Relaxed surfaces of NiCrSb2 (P-3m1)

Miller indices refer to the conventional cell with roughly a = 4.0 Å, c = 5.3 Å. A slab's termination, or an adsorbate's site, needn't be the most stable one. Unless it was free, the lattice is the bulk crystal's, which may come from another functional.

A (10-10) slab (6 Cr, 6 Ni and 12 Sb atoms), relaxed in r2SCAN:
24
Lattice="4.0258 0 0 0 10.9558 0 0 0 23.5771" pbc="T T F"
Sb 0 4.498 7.203
Sb 0 9.976 7.203
Cr 2.013 2.856 8.271
Cr 2.013 8.334 8.271
Ni 2.013 0.015 8.472
Ni 2.013 5.493 8.472
Sb 0 1.27 9.366
Sb 0 6.748 9.366
Sb 2.013 4.278 10.688
Sb 2.013 9.756 10.688
Ni 0 0 11.789
Cr 0 2.739 11.789
Ni 0 5.478 11.789
Cr 0 8.217 11.789
Sb 2.013 1.2 12.889
Sb 2.013 6.678 12.889
Sb 0 4.208 14.211
Sb 0 9.686 14.211
Ni 2.013 5.463 15.105
Ni 2.013 10.941 15.105
Cr 2.013 2.622 15.306
Cr 2.013 8.1 15.306
Sb 0 0.98 16.375
Sb 0 6.458 16.375

A (01-12) slab (10 Cr, 10 Ni and 20 Sb atoms), relaxed in r2SCAN:
40
Lattice="4.0258 0 0 0 17.7345 0 0 0 23.3428" pbc="T T F"
Sb 2.013 7.172 7.126
Sb 2.013 16.039 7.126
Sb 2.013 3.918 7.383
Sb 2.013 12.786 7.383
Cr 2.013 1.14 7.488
Ni 0 5.576 7.499
Cr 2.013 10.007 7.488
Ni 0 14.443 7.499
Sb 0 0.933 9.353
Cr 0 3.728 9.386
Sb 0 9.8 9.353
Cr 0 12.595 9.386
Ni 2.013 8.187 9.597
Ni 2.013 17.055 9.597
Sb 0 6.563 9.757
Sb 0 15.431 9.757
Sb 2.013 3.754 11.359
Sb 2.013 12.622 11.359
Ni 0 2.099 11.671
Cr 2.013 6.533 11.671
Ni 0 10.966 11.671
Cr 2.013 15.4 11.671
Sb 2.013 0.444 11.983
Sb 2.013 9.311 11.983
Sb 0 6.502 13.585
Sb 0 15.369 13.585
Ni 2.013 4.878 13.746
Ni 2.013 13.745 13.746
Cr 0 0.471 13.957
Sb 0 3.265 13.99
Cr 0 9.338 13.957
Sb 0 12.133 13.99
Ni 0 7.489 15.843
Ni 0 16.356 15.843
Cr 2.013 3.058 15.855
Cr 2.013 11.925 15.855
Sb 2.013 0.28 15.96
Sb 2.013 9.147 15.96
Sb 2.013 5.894 16.217
Sb 2.013 14.761 16.217

A (10-12) slab (10 Cr, 10 Ni and 20 Sb atoms), relaxed in r2SCAN:
40
Lattice="4.0258 0 0 0 17.7345 0 0 0 23.8835" pbc="T T F"
Sb 2.013 5.158 7.159
Sb 2.013 14.026 7.159
Cr 0 6.999 7.665
Cr 0 15.866 7.665
Ni 2.013 2.719 7.856
Ni 2.013 11.586 7.856
Sb 2.013 0.16 8.022
Sb 2.013 9.027 8.022
Sb 0 2.491 9.251
Sb 0 11.358 9.251
Cr 2.013 4.416 9.848
Ni 0 8.802 9.766
Cr 2.013 13.283 9.848
Ni 0 17.669 9.766
Sb 0 6.251 10.302
Sb 0 15.118 10.302
Sb 2.013 8.675 11.36
Sb 2.013 17.542 11.36
Cr 0 1.692 11.942
Ni 2.013 6.126 11.942
Cr 0 10.559 11.942
Ni 2.013 14.993 11.942
Sb 2.013 3.577 12.523
Sb 2.013 12.444 12.523
Sb 0 6 13.582
Sb 0 14.868 13.582
Cr 2.013 7.835 14.036
Cr 2.013 16.703 14.036
Ni 0 3.449 14.118
Ni 0 12.316 14.118
Sb 0 0.893 14.632
Sb 0 9.76 14.632
Sb 2.013 3.224 15.861
Sb 2.013 12.091 15.861
Ni 2.013 0.666 16.027
Ni 2.013 9.533 16.027
Cr 0 5.253 16.218
Cr 0 14.12 16.218
Sb 2.013 7.093 16.724
Sb 2.013 15.96 16.724

A (02-21) slab (16 Cr, 16 Ni and 32 Sb atoms, net moment 0.3 μB), relaxed in r2SCAN:
64
Lattice="8.0516 0 0 -2.0129 11.4971 0 0 0 27.569" pbc="T T F"
Sb -0.018 10.09 7.301
Sb 4.043 10.128 7.254
Cr 0.001 2.755 7.744
Ni 2.009 11.347 8.206
Ni -2.008 11.477 8.196
Sb 5.935 1.385 8.643
Sb 2.116 1.387 8.651
Sb 0.002 5.233 8.708
Sb 4.024 5.109 8.814
Cr 2.04 8.867 8.782
Cr 6.009 8.927 8.818
Ni 2 6.369 9.818
Ni 6.051 6.369 9.81
Cr 1.972 3.732 10.217
Cr 6.079 3.732 10.216
Sb 4.028 7.795 10.369
Sb -0.004 7.887 10.376
Sb 6.042 11.118 10.646
Sb 2.01 11.029 10.691
Ni 2.032 1.115 11.287
Ni 6.02 1.115 11.278
Sb 0.001 2.655 11.928
Sb 4.025 2.689 11.893
Sb 2.008 5.756 12.249
Sb 6.043 5.76 12.245
Cr -0.023 9.975 12.285
Cr 4.049 9.954 12.267
Ni 0.001 7.273 12.97
Ni 4.025 7.272 12.982
Sb 2.007 8.699 13.722
Sb 6.045 8.691 13.742
Sb 2.019 0.75 13.847
Sb 6.032 0.758 13.827
Cr -0.001 4.727 13.793
Cr 4.027 4.722 13.776
Ni 0 2.177 14.588
Ni 4.025 2.176 14.599
Sb 2.017 3.693 15.32
Sb 6.034 3.689 15.324
Cr 2.036 10.971 15.284
Cr 6.016 10.993 15.302
Sb 4.025 6.794 15.641
Sb 0.001 6.76 15.676
Ni 1.994 8.333 16.282
Ni 6.057 8.334 16.292
Sb 4.022 9.828 16.923
Sb 0.003 9.917 16.878
Sb 4.029 1.562 17.193
Sb -0.002 1.654 17.2
Cr 2.053 5.717 17.352
Cr 5.999 5.717 17.353
Ni 2.026 3.08 17.751
Ni 6.027 3.079 17.759
Cr 6.068 0.522 18.751
Cr 1.986 0.582 18.787
Sb 0.002 4.34 18.755
Sb 4.024 4.216 18.861
Sb 1.91 8.061 18.919
Sb 6.142 8.063 18.926
Ni 4.021 9.469 19.373
Ni 0.004 9.599 19.363
Cr 4.025 6.694 19.825
Sb 6.022 10.818 20.315
Sb 2.031 10.856 20.268
